Relaxed structures from a DFT study of Cr on Ir's site at the 1/2⟨110⟩ 60° dislocation in Ir (Fm-3m)

They can include metastable forms and reference structures, such as a clean host or a free molecule. Learned potentials proposed many of the starting structures, and made any amorphous part.

The defect in the dipole's cell (CrIr629), relaxed in PBEsol with the first 420 atoms held:
630
Lattice="41.2196 0 -0.6772 1.2199 26.5685 0.7014 0 0 8.1259" pbc="T T T"
Ir 24.336 1.26 -0.314
Ir 35.643 3.057 -0.193
Ir 30.854 3.17 -0.224
Ir 26.027 3.374 -0.24
Ir 32.51 5.323 -0.163
Ir 27.737 5.492 -0.171
Ir 22.82 5.698 -0.175
Ir 40.429 3.069 -0.131
Ir 37.247 5.254 -0.142
Ir 34.148 7.5 -0.118
Ir 38.822 7.468 -0.115
Ir 29.502 7.641 -0.119
Ir 24.94 7.872 -0.109
Ir 20.484 8.04 -0.073
Ir 26.536 10.019 -0.053
Ir 16.011 7.983 0.024
Ir 21.998 10.23 -0.01
Ir 23.564 12.403 0.025
Ir 17.475 10.246 0.074
Ir 19.005 12.484 0.07
Ir 15.953 14.682 0.139
Ir 20.551 14.695 0.09
Ir 22.118 16.889 0.12
Ir 12.946 10.178 0.213
Ir 14.444 12.432 0.158
Ir 11.351 14.57 0.23
Ir 23.715 19.074 0.159
Ir 11.497 7.925 0.259
Ir 9.859 12.287 0.304
Ir 23.893 25.694 0.313
Ir 8.376 9.992 0.387
Ir 5.27 12.09 0.448
Ir 6.76 14.384 0.36
Ir 2.274 7.549 0.544
Ir 6.922 7.704 0.468
Ir 3.773 9.811 0.503
Ir 2.463 0.949 0.604
Ir 3.997 3.19 0.607
Ir 0.762 5.301 0.563
Ir 5.506 5.436 0.586
Ir 7.292 1.122 0.678
Ir 8.803 3.365 0.669
Ir 10.305 5.602 0.677
Ir 12.145 1.304 0.775
Ir 17.028 1.386 0.948
Ir 13.699 3.519 0.879
Ir 21.9 1.357 1.022
Ir 18.641 3.585 1.041
Ir 26.766 1.15 1.052
Ir 33.252 3.097 1.143
Ir 28.447 3.265 1.122
Ir 23.597 3.489 1.104
Ir 15.245 5.711 1.092
Ir 38.034 3.048 1.187
Ir 34.88 5.274 1.2
Ir 39.614 5.263 1.228
Ir 30.131 5.398 1.186
Ir 25.317 5.599 1.183
Ir 20.22 5.746 1.175
Ir 36.484 7.469 1.239
Ir 41.159 7.496 1.235
Ir 31.819 7.558 1.235
Ir 27.206 7.746 1.238
Ir 18.258 8.008 1.315
Ir 22.705 7.995 1.259
Ir 24.265 10.141 1.319
Ir 19.733 10.259 1.379
Ir 25.842 12.299 1.363
Ir 21.284 12.469 1.398
Ir 22.851 14.649 1.43
Ir 5.482 23.209 1.39
Ir 6.988 25.452 1.382
Ir 13.752 7.978 1.495
Ir 15.216 10.219 1.49
Ir 16.726 12.467 1.462
Ir 13.652 14.636 1.533
Ir 18.251 14.704 1.465
Ir 15.171 16.891 1.512
Ir 19.802 16.921 1.481
Ir 12.038 19.034 1.535
Ir 16.707 19.131 1.51
Ir 21.382 19.122 1.511
Ir 8.789 21.141 1.481
Ir 13.537 21.285 1.504
Ir 18.272 21.353 1.531
Ir 10.291 23.387 1.456
Ir 15.081 23.522 1.514
Ir 11.82 25.629 1.454
Ir 12.154 12.372 1.579
Ir 9.054 14.484 1.645
Ir 10.546 16.768 1.584
Ir 7.398 18.868 1.626
Ir 23.007 21.306 1.554
Ir 24.653 23.467 1.613
Ir 19.867 23.557 1.579
Ir 16.652 25.742 1.564
Ir 21.483 25.749 1.647
Ir 9.222 7.81 1.74
Ir 10.664 10.097 1.656
Ir 7.565 12.187 1.735
Ir 5.95 16.577 1.71
Ir 26.309 25.604 1.682
Ir 6.079 9.893 1.807
Ir 4.466 14.286 1.794
Ir 0.049 0.886 1.904
Ir 1.602 3.119 1.934
Ir 3.131 5.362 1.928
Ir 4.603 7.618 1.871
Ir 1.461 9.747 1.895
Ir 2.972 12.011 1.86
Ir 4.875 1.031 1.997
Ir 6.399 3.274 1.99
Ir 7.892 5.521 1.958
Ir 9.719 1.218 2.072
Ir 11.224 3.461 2.081
Ir 14.583 1.353 2.225
Ir 19.468 1.397 2.347
Ir 16.165 3.555 2.34
Ir 12.782 5.647 2.277
Ir 24.336 1.26 2.395
Ir 21.138 3.581 2.435
Ir 35.643 3.057 2.515
Ir 30.854 3.17 2.485
Ir 26.027 3.374 2.469
Ir 32.51 5.323 2.546
Ir 27.737 5.492 2.538
Ir 17.706 5.741 2.507
Ir 22.82 5.698 2.534
Ir 40.429 3.069 2.577
Ir 37.247 5.254 2.567
Ir 34.148 7.5 2.59
Ir 38.822 7.468 2.594
Ir 29.502 7.641 2.589
Ir 24.94 7.872 2.6
Ir 20.484 8.04 2.636
Ir 16.011 7.983 2.732
Ir 26.536 10.019 2.656
Ir 21.998 10.23 2.698
Ir 23.564 12.403 2.733
Ir 4.559 25.355 2.693
Ir 17.475 10.246 2.783
Ir 19.005 12.484 2.778
Ir 15.953 14.682 2.848
Ir 20.551 14.695 2.799
Ir 17.486 16.921 2.847
Ir 22.118 16.889 2.828
Ir 6.395 21.055 2.807
Ir 11.166 21.22 2.848
Ir 7.888 23.301 2.78
Ir 12.688 23.464 2.837
Ir 9.407 25.544 2.772
Ir 12.946 10.178 2.922
Ir 14.444 12.432 2.867
Ir 11.351 14.57 2.938
Ir 12.857 16.839 2.896
Ir 9.711 18.96 2.923
Ir 14.371 19.093 2.871
Ir 19.045 19.142 2.863
Ir 23.715 19.074 2.867
Ir 15.905 21.333 2.87
Ir 20.639 21.343 2.898
Ir 17.475 23.554 2.904
Ir 14.233 25.7 2.857
Ir 11.497 7.925 2.968
Ir 9.859 12.287 3.013
Ir 8.244 16.68 2.993
Ir 22.258 23.529 2.953
Ir 23.893 25.694 3.022
Ir 19.07 25.762 2.969
Ir 8.376 9.992 3.096
Ir 6.76 14.384 3.069
Ir 5.106 18.754 3.079
Ir 6.922 7.704 3.177
Ir 3.773 9.811 3.212
Ir 5.27 12.09 3.156
Ir 2.463 0.949 3.312
Ir 3.997 3.19 3.316
Ir 0.762 5.301 3.272
Ir 5.506 5.436 3.295
Ir 2.274 7.549 3.253
Ir 7.292 1.122 3.386
Ir 8.803 3.365 3.377
Ir 10.305 5.602 3.386
Ir 12.145 1.304 3.484
Ir 13.699 3.519 3.587
Ir 17.028 1.386 3.657
Ir 21.9 1.357 3.731
Ir 18.641 3.585 3.749
Ir 26.766 1.15 3.761
Ir 28.447 3.265 3.831
Ir 23.597 3.489 3.813
Ir 15.245 5.711 3.801
Ir 38.034 3.048 3.895
Ir 33.252 3.097 3.852
Ir 34.88 5.274 3.908
Ir 39.614 5.263 3.937
Ir 30.131 5.398 3.894
Ir 25.317 5.599 3.892
Ir 20.22 5.746 3.883
Ir 36.484 7.469 3.947
Ir 41.159 7.496 3.944
Ir 31.819 7.558 3.943
Ir 27.206 7.746 3.947
Ir 18.258 8.008 4.023
Ir 22.705 7.995 3.968
Ir 24.265 10.141 4.028
Ir 19.733 10.259 4.088
Ir 25.842 12.299 4.071
Ir 21.284 12.469 4.106
Ir 22.851 14.649 4.139
Ir 5.482 23.209 4.098
Ir 6.988 25.452 4.091
Ir 13.752 7.978 4.203
Ir 15.216 10.219 4.199
Ir 16.726 12.467 4.17
Ir 13.652 14.636 4.241
Ir 18.251 14.704 4.174
Ir 15.171 16.891 4.221
Ir 19.802 16.921 4.19
Ir 12.038 19.034 4.244
Ir 16.707 19.132 4.218
Ir 21.382 19.122 4.219
Ir 8.789 21.141 4.19
Ir 13.537 21.285 4.213
Ir 18.272 21.353 4.239
Ir 10.291 23.387 4.164
Ir 15.081 23.522 4.222
Ir 11.82 25.629 4.163
Ir 12.154 12.372 4.288
Ir 10.546 16.768 4.292
Ir 7.398 18.868 4.335
Ir 23.007 21.306 4.263
Ir 24.653 23.467 4.322
Ir 19.867 23.557 4.287
Ir 16.652 25.742 4.273
Ir 9.222 7.81 4.449
Ir 10.664 10.097 4.365
Ir 7.565 12.187 4.444
Ir 9.054 14.484 4.353
Ir 5.95 16.577 4.419
Ir 26.309 25.604 4.39
Ir 21.483 25.749 4.355
Ir 6.079 9.893 4.516
Ir 4.466 14.286 4.503
Ir 0.049 0.886 4.613
Ir 1.602 3.119 4.642
Ir 3.131 5.362 4.637
Ir 4.603 7.618 4.579
Ir 1.461 9.747 4.604
Ir 2.972 12.011 4.569
Ir 4.875 1.031 4.705
Ir 6.399 3.274 4.699
Ir 7.892 5.521 4.667
Ir 9.719 1.218 4.78
Ir 11.224 3.461 4.79
Ir 14.583 1.353 4.933
Ir 16.165 3.555 5.048
Ir 12.782 5.647 4.985
Ir 24.336 1.26 5.103
Ir 19.468 1.397 5.056
Ir 21.138 3.581 5.144
Ir 35.643 3.057 5.224
Ir 30.854 3.17 5.194
Ir 26.027 3.374 5.178
Ir 27.737 5.492 5.246
Ir 17.706 5.741 5.216
Ir 22.82 5.698 5.243
Ir 40.429 3.069 5.286
Ir 32.51 5.323 5.254
Ir 37.247 5.254 5.275
Ir 34.148 7.5 5.299
Ir 38.822 7.468 5.302
Ir 29.502 7.641 5.298
Ir 24.94 7.872 5.308
Ir 20.484 8.04 5.344
Ir 16.011 7.983 5.441
Ir 26.536 10.019 5.365
Ir 21.998 10.23 5.407
Ir 23.564 12.403 5.442
Ir 4.559 25.355 5.402
Ir 17.475 10.246 5.492
Ir 19.005 12.484 5.487
Ir 20.551 14.695 5.508
Ir 22.118 16.889 5.537
Ir 6.395 21.055 5.516
Ir 7.888 23.301 5.489
Ir 12.688 23.464 5.546
Ir 9.407 25.544 5.481
Ir 12.946 10.178 5.63
Ir 14.444 12.432 5.576
Ir 11.351 14.57 5.647
Ir 15.953 14.682 5.556
Ir 12.857 16.839 5.605
Ir 17.486 16.921 5.556
Ir 9.711 18.96 5.631
Ir 14.371 19.093 5.58
Ir 19.045 19.142 5.572
Ir 23.715 19.074 5.576
Ir 11.166 21.22 5.557
Ir 15.905 21.333 5.579
Ir 20.639 21.343 5.607
Ir 17.475 23.554 5.613
Ir 14.233 25.7 5.565
Ir 11.497 7.925 5.676
Ir 9.859 12.287 5.722
Ir 8.244 16.68 5.702
Ir 22.258 23.529 5.662
Ir 23.893 25.694 5.73
Ir 19.07 25.762 5.678
Ir 8.376 9.992 5.804
Ir 6.76 14.384 5.778
Ir 5.106 18.754 5.788
Ir 6.922 7.704 5.885
Ir 3.773 9.811 5.921
Ir 5.27 12.09 5.865
Ir 2.463 0.949 6.021
Ir 3.997 3.19 6.024
Ir 0.762 5.301 5.981
Ir 5.506 5.436 6.003
Ir 2.274 7.549 5.961
Ir 7.292 1.122 6.095
Ir 8.803 3.365 6.086
Ir 10.305 5.602 6.094
Ir 12.145 1.304 6.192
Ir 13.699 3.519 6.296
Ir 17.028 1.386 6.366
Ir 21.9 1.357 6.439
Ir 26.766 1.15 6.47
Ir 28.447 3.265 6.539
Ir 23.597 3.489 6.521
Ir 18.641 3.585 6.458
Ir 15.245 5.711 6.509
Ir 38.034 3.048 6.604
Ir 33.252 3.097 6.561
Ir 34.88 5.274 6.617
Ir 39.614 5.263 6.645
Ir 30.131 5.398 6.603
Ir 25.317 5.599 6.6
Ir 20.22 5.746 6.592
Ir 36.484 7.469 6.656
Ir 41.159 7.496 6.652
Ir 31.819 7.558 6.652
Ir 27.206 7.746 6.655
Ir 18.258 8.008 6.732
Ir 22.705 7.995 6.677
Ir 24.265 10.141 6.737
Ir 19.733 10.259 6.796
Ir 25.842 12.299 6.78
Ir 21.284 12.469 6.815
Ir 22.851 14.649 6.848
Ir 5.482 23.209 6.807
Ir 6.988 25.452 6.799
Ir 13.752 7.978 6.912
Ir 15.216 10.219 6.908
Ir 16.726 12.467 6.879
Ir 18.251 14.704 6.882
Ir 15.171 16.891 6.929
Ir 19.802 16.921 6.899
Ir 16.707 19.132 6.927
Ir 21.382 19.122 6.928
Ir 8.789 21.141 6.899
Ir 13.537 21.285 6.922
Ir 18.272 21.353 6.948
Ir 10.291 23.387 6.873
Ir 15.081 23.522 6.931
Ir 11.82 25.629 6.871
Ir 12.154 12.372 6.997
Ir 13.652 14.636 6.95
Ir 10.546 16.768 7.001
Ir 7.398 18.868 7.043
Ir 12.038 19.034 6.952
Ir 23.007 21.306 6.971
Ir 24.653 23.467 7.03
Ir 19.867 23.557 6.996
Ir 16.652 25.742 6.982
Ir 10.664 10.097 7.074
Ir 9.054 14.484 7.062
Ir 5.95 16.577 7.128
Ir 26.309 25.604 7.099
Ir 21.483 25.749 7.064
Ir 9.222 7.81 7.158
Ir 6.079 9.893 7.224
Ir 7.565 12.187 7.153
Ir 4.466 14.286 7.211
Ir 0.049 0.886 7.322
Ir 3.131 5.362 7.346
Ir 4.603 7.618 7.288
Ir 1.461 9.747 7.313
Ir 2.972 12.011 7.277
Ir 4.875 1.031 7.414
Ir 1.602 3.119 7.351
Ir 6.399 3.274 7.407
Ir 7.892 5.521 7.376
Ir 9.719 1.218 7.489
Ir 11.224 3.461 7.498
Ir 14.583 1.353 7.642
Ir 12.782 5.647 7.694
Ir 19.468 1.397 7.765
Ir 16.165 3.555 7.757
Ir 21.138 3.581 7.852
Ir 17.706 5.741 7.925
Ir 4.559 25.355 8.11
Ir 6.395 21.055 8.225
Ir 7.888 23.301 8.198
Ir 9.407 25.544 8.19
Ir 12.857 16.839 8.313
Ir 17.486 16.921 8.265
Ir 9.711 18.96 8.34
Ir 14.371 19.093 8.289
Ir 19.045 19.142 8.28
Ir 11.166 21.22 8.266
Ir 15.905 21.333 8.287
Ir 20.639 21.343 8.316
Ir 12.688 23.464 8.254
Ir 17.475 23.554 8.321
Ir 14.233 25.7 8.274
Ir 8.244 16.68 8.411
Ir 22.258 23.529 8.371
Ir 19.07 25.762 8.387
Ir 5.106 18.754 8.497
Ir 34.02 0.871 -0.261
Ir 29.192 1.039 -0.292
Ir 38.847 0.853 -0.191
Ir 35.734 9.694 -0.085
Ir 40.365 9.704 -0.111
Ir 31.114 9.81 -0.073
Ir 37.292 11.902 -0.063
Ir 38.818 14.142 -0.053
Ir 40.332 16.385 -0.074
Ir 41.797 18.629 -0.053
Ir 32.694 11.985 -0.033
Ir 28.118 12.184 -0.007
Ir 34.266 14.163 0.005
Ir 29.71 14.355 0.036
Ir 25.146 14.571 0.064
Ir 35.812 16.384 0.053
Ir 31.296 16.517 0.085
Ir 26.729 16.741 0.108
Ir 37.25 18.623 0.14
Ir 32.907 18.658 0.168
Ir 28.345 18.902 0.158
Ir 35.242 20.796 0.227
Ir 30.18 21.047 0.211
Ir 25.383 21.24 0.206
Ir 40.24 20.882 0.266
Ir 36.82 23.008 0.337
Ir 31.905 23.153 0.286
Ir 27.057 23.379 0.269
Ir 28.734 25.497 0.338
Ir 3.661 16.478 0.445
Ir 38.463 25.211 0.427
Ir 33.601 25.268 0.368
Ir 2.17 14.212 0.516
Ir 41.781 23.074 0.465
Ir 0.669 11.954 0.553
Ir 36.43 0.846 1.119
Ir 31.611 0.938 1.075
Ir 33.421 9.738 1.276
Ir 38.051 9.682 1.259
Ir 28.82 9.909 1.29
Ir 34.992 11.93 1.309
Ir 39.589 11.918 1.265
Ir 30.401 12.074 1.333
Ir 36.543 14.13 1.332
Ir 41.1 14.163 1.254
Ir 38.074 16.368 1.335
Ir 3.974 20.984 1.347
Ir 2.132 25.278 1.272
Ir 31.98 14.227 1.374
Ir 27.432 14.467 1.405
Ir 33.572 16.431 1.417
Ir 39.533 18.625 1.397
Ir 29.019 16.634 1.451
Ir 24.428 16.828 1.469
Cr 35.07 18.523 1.471
Ir 30.63 18.788 1.505
Ir 26.039 19.001 1.513
Ir 32.649 20.935 1.567
Ir 37.786 20.871 1.588
Ir 27.772 21.152 1.564
Ir 29.473 23.273 1.631
Ir 34.357 23.027 1.664
Ir 39.325 23.045 1.741
Ir 36.029 25.214 1.744
Ir 31.163 25.383 1.704
Ir 40.912 25.243 1.846
Ir 1.382 16.412 1.886
Ir 2.835 18.654 1.853
Ir 34.02 0.871 2.447
Ir 29.192 1.039 2.416
Ir 1.479 20.937 2.423
Ir 38.848 0.854 2.518
Ir 35.734 9.695 2.623
Ir 40.366 9.704 2.598
Ir 31.114 9.809 2.636
Ir 37.291 11.904 2.643
Ir 40.332 16.385 2.634
Ir 32.693 11.984 2.677
Ir 28.118 12.184 2.702
Ir 38.818 14.143 2.655
Ir 34.266 14.166 2.708
Ir 29.71 14.354 2.746
Ir 35.812 16.387 2.718
Ir 41.798 18.628 2.651
Ir 3.048 23.114 2.668
Ir 25.146 14.571 2.773
Ir 31.293 16.513 2.788
Ir 26.729 16.74 2.816
Ir 32.905 18.644 2.816
Ir 37.256 18.609 2.776
Ir 28.346 18.902 2.863
Ir 35.261 20.817 2.903
Ir 30.181 21.047 2.918
Ir 25.382 21.24 2.915
Ir 40.242 20.882 2.978
Ir 36.831 23.011 3.044
Ir 31.906 23.153 2.992
Ir 27.057 23.379 2.978
Ir 28.734 25.497 3.047
Ir 38.465 25.214 3.134
Ir 33.601 25.27 3.073
Ir 2.17 14.212 3.225
Ir 3.662 16.478 3.154
Ir 41.781 23.074 3.175
Ir 0.67 11.954 3.262
Ir 36.43 0.845 3.828
Ir 31.613 0.935 3.785
Ir 33.42 9.737 3.984
Ir 38.05 9.686 3.969
Ir 28.818 9.905 3.998
Ir 34.991 11.927 4.016
Ir 39.589 11.919 3.973
Ir 30.4 12.072 4.042
Ir 36.545 14.119 4.044
Ir 41.101 14.163 3.962
Ir 38.069 16.371 4.045
Ir 2.132 25.278 3.981
Ir 31.986 14.24 4.081
Ir 27.431 14.467 4.114
Ir 33.555 16.401 4.125
Ir 39.535 18.624 4.104
Ir 3.974 20.984 4.057
Ir 29.017 16.634 4.159
Ir 24.429 16.828 4.177
Ir 35.079 18.542 4.158
Ir 30.626 18.788 4.214
Ir 26.042 19.001 4.223
Ir 32.635 20.93 4.274
Ir 37.778 20.86 4.294
Ir 27.773 21.151 4.272
Ir 29.472 23.274 4.339
Ir 34.347 23.036 4.373
Ir 39.315 23.043 4.448
Ir 31.162 25.383 4.412
Ir 36.029 25.214 4.453
Ir 1.381 16.412 4.595
Ir 2.832 18.654 4.564
Ir 40.909 25.241 4.555
Ir 29.192 1.039 5.125
Ir 1.477 20.936 5.131
Ir 34.02 0.871 5.156
Ir 38.848 0.854 5.226
Ir 35.733 9.693 5.332
Ir 40.366 9.704 5.306
Ir 31.114 9.81 5.345
Ir 40.331 16.383 5.342
Ir 37.291 11.904 5.351
Ir 32.692 11.983 5.385
Ir 28.118 12.183 5.41
Ir 38.821 14.143 5.363
Ir 34.265 14.159 5.42
Ir 35.822 16.35 5.449
Ir 41.79 18.63 5.363
Ir 3.046 23.114 5.376
Ir 29.711 14.353 5.454
Ir 25.146 14.571 5.481
Ir 31.291 16.515 5.5
Ir 26.73 16.741 5.525
Ir 37.287 18.593 5.514
Ir 32.872 18.649 5.555
Ir 28.351 18.902 5.574
Ir 35.231 20.843 5.626
Ir 30.183 21.05 5.627
Ir 25.384 21.24 5.623
Ir 40.234 20.885 5.687
Ir 31.901 23.155 5.702
Ir 27.057 23.379 5.686
Ir 36.828 23.01 5.755
Ir 38.462 25.213 5.844
Ir 33.601 25.266 5.784
Ir 28.733 25.497 5.755
Ir 2.17 14.212 5.933
Ir 3.662 16.477 5.862
Ir 41.782 23.073 5.884
Ir 0.669 11.954 5.97
Ir 36.43 0.845 6.537
Ir 31.612 0.937 6.492
Ir 33.42 9.736 6.693
Ir 38.05 9.686 6.676
Ir 28.818 9.905 6.706
Ir 34.991 11.925 6.726
Ir 39.589 11.919 6.683
Ir 36.546 14.116 6.746
Ir 41.101 14.163 6.672
Ir 2.132 25.278 6.69
Ir 30.4 12.072 6.751
Ir 31.986 14.241 6.795
Ir 27.431 14.467 6.822
Ir 33.557 16.402 6.832
Ir 38.072 16.366 6.757
Ir 39.538 18.622 6.814
Ir 3.975 20.984 6.765
Ir 29.018 16.634 6.869
Ir 24.428 16.828 6.886
Ir 35.077 18.549 6.91
Ir 30.628 18.788 6.923
Ir 26.042 19 6.929
Ir 32.625 20.929 6.978
Ir 37.781 20.857 7.001
Ir 27.774 21.151 6.981
Ir 29.473 23.274 7.048
Ir 34.349 23.03 7.081
Ir 31.164 25.382 7.121
Ir 39.316 23.042 7.156
Ir 36.028 25.213 7.162
Ir 1.38 16.412 7.302
Ir 2.833 18.654 7.268
Ir 40.909 25.241 7.263
Ir 1.482 20.937 7.84
Ir 3.048 23.114 8.085
